Relaxed crystal structures

Ni2MnGa (Fm-3m), relaxed in PBEsol:
{"group": "Fm-3m", "cell": {"a": 5.711}, "sites": [["Mn", "4a", 0, 0, 0], ["Ga", "4b", 0.5, 0.5, 0.5], ["Ni", "8c", 0.25, 0.25, 0.25]]}

MgNi3Ga2 (P-3m1), relaxed in r2SCAN:
{"group": "P-3m1", "cell": {"a": 4.109, "c": 5.091}, "sites": [["Mg", "1a", 0, 0, 0], ["Ni", "1b", 0, 0, 0.5], ["Ga", "2d", "1/3", "2/3", 0.3103], ["Ni", "2d", "1/3", "2/3", 0.7911]]}

Ni4Zn3Ga (I4/mmm), relaxed in PBEsol:
{"group": "I4/mmm", "cell": {"a": 5.331, "c": 6.507}, "sites": [["Ga", "2a", 0, 0, 0], ["Zn", "2b", 0, 0, 0.5], ["Zn", "4c", 0, 0.5, 0], ["Ni", "8f", 0.25, 0.25, 0.25]]}

Ni2CuGa (I4/mmm), relaxed in PBEsol:
{"group": "I4/mmm", "cell": {"a": 3.701, "c": 6.561}, "sites": [["Ga", "2a", 0, 0, 0], ["Cu", "2b", 0, 0, 0.5], ["Ni", "4d", 0, 0.5, 0.25]]}

Ni4Ga3Al (Im-3m), relaxed in PBEsol:
{"group": "Im-3m", "cell": {"a": 5.739}, "sites": [["Al", "2a", 0, 0, 0], ["Ga", "6b", 0, 0.5, 0.5], ["Ni", "8c", 0.25, 0.25, 0.25]]}

Ni2GaAl (P4/mmm), relaxed in PBEsol:
{"group": "P4/mmm", "cell": {"a": 2.877, "c": 5.692}, "sites": [["Al", "1a", 0, 0, 0], ["Ga", "1b", 0, 0, 0.5], ["Ni", "2h", 0.5, 0.5, 0.2496]]}

Ni4GaAl3 (Im-3m), relaxed in r2SCAN:
{"group": "Im-3m", "cell": {"a": 5.726}, "sites": [["Ga", "2a", 0, 0, 0], ["Al", "6b", 0, 0.5, 0.5], ["Ni", "8c", 0.25, 0.25, 0.25]]}

Ni4GaAl3 (P4/mmm), relaxed in r2SCAN:
{"group": "P4/mmm", "cell": {"a": 2.863, "c": 11.462}, "sites": [["Ga", "1a", 0, 0, 0], ["Al", "1b", 0, 0, 0.5], ["Al", "2g", 0, 0, 0.2511], ["Ni", "2h", 0.5, 0.5, 0.1258], ["Ni", "2h", 0.5, 0.5, 0.3752]]}

Ni4GaAl3 (P6/mmm), relaxed in r2SCAN:
{"group": "P6/mmm", "cell": {"a": 9.801, "c": 3.979}, "sites": [["Al", "1a", 0, 0, 0], ["Ga", "3f", 0.5, 0, 0], ["Ni", "6j", 0.2498, 0, 0], ["Ni", "6l", 0.25, 0.5, 0], ["Al", "2d", "1/3", "2/3", 0.5], ["Al", "6m", 0.1658, 0.3316, 0.5]]}
